Relaxed point defects in SiCd14Te16 (I-42m)

Each is one defect in a periodic cell, named by the atoms that it adds and removes. Nearby atoms may have rearranged, and its site needn't be the most stable one. Unless it was free, the lattice is the bulk crystal's, which may come from another functional.

One interstitial Cu atom (Cd28CuSi2Te32), relaxed in r2SCAN+rVV10 with the lattice free:
63
Lattice="-12.8915 0 0 0 -12.8915 0 -12.8915 -12.8915 12.8878" pbc="T T T"
Si -12.893 -12.894 0.023
Cd -6.447 -12.894 0.023
Cd -9.637 -9.638 0.027
Cd -3.258 -9.638 0.019
Cd -12.893 -6.448 0.023
Cu -6.447 -6.448 0.023
Cd -9.637 -3.259 0.019
Cd -3.258 -3.259 0.027
Te -14.391 -14.392 1.535
Te -11.395 -11.396 1.535
Te -7.947 -7.948 1.488
Te -4.948 -4.949 1.488
Te -8.053 -14.529 1.669
Te -4.842 -11.26 1.669
Te -14.528 -8.054 1.669
Te -11.258 -4.843 1.669
Cd -6.553 -9.617 3.212
Cd -9.615 -6.554 3.212
Cd -3.279 -6.343 3.212
Cd -6.342 -3.28 3.212
Cd -12.728 -16.024 3.333
Cd -9.763 -13.059 3.333
Cd -16.023 -12.729 3.333
Cd -13.058 -9.764 3.333
Te -14.493 -17.689 4.821
Te -17.688 -14.494 4.821
Te -8.099 -11.294 4.821
Te -11.293 -8.1 4.821
Te -7.961 -17.826 4.976
Te -17.825 -7.962 4.976
Te -11.472 -14.315 5.079
Te -14.314 -11.473 5.079
Cd -9.762 -16.025 6.426
Cd -16.024 -9.763 6.426
Si -19.339 -19.34 6.466
Cd -12.893 -19.34 6.466
Cd -16.024 -16.025 6.507
Cd -19.339 -12.894 6.466
Cd -9.762 -9.763 6.507
Te -14.314 -14.315 7.854
Te -11.472 -11.473 7.854
Te -17.825 -17.826 7.957
Te -7.961 -7.962 7.957
Te -14.493 -20.991 8.112
Te -11.293 -17.689 8.112
Te -20.99 -14.494 8.112
Te -17.688 -11.294 8.112
Cd -13.058 -16.024 9.6
Cd -16.023 -13.059 9.6
Cd -9.763 -12.729 9.6
Cd -12.728 -9.764 9.6
Cd -19.234 -22.508 9.721
Cd -16.171 -19.445 9.721
Cd -22.507 -19.235 9.721
Cd -19.444 -16.172 9.721
Te -20.944 -24.151 11.264
Te -24.15 -20.945 11.264
Te -14.528 -17.734 11.264
Te -17.733 -14.529 11.264
Te -14.391 -24.288 11.398
Te -17.84 -20.839 11.445
Te -20.838 -17.841 11.445
Te -24.287 -14.392 11.398
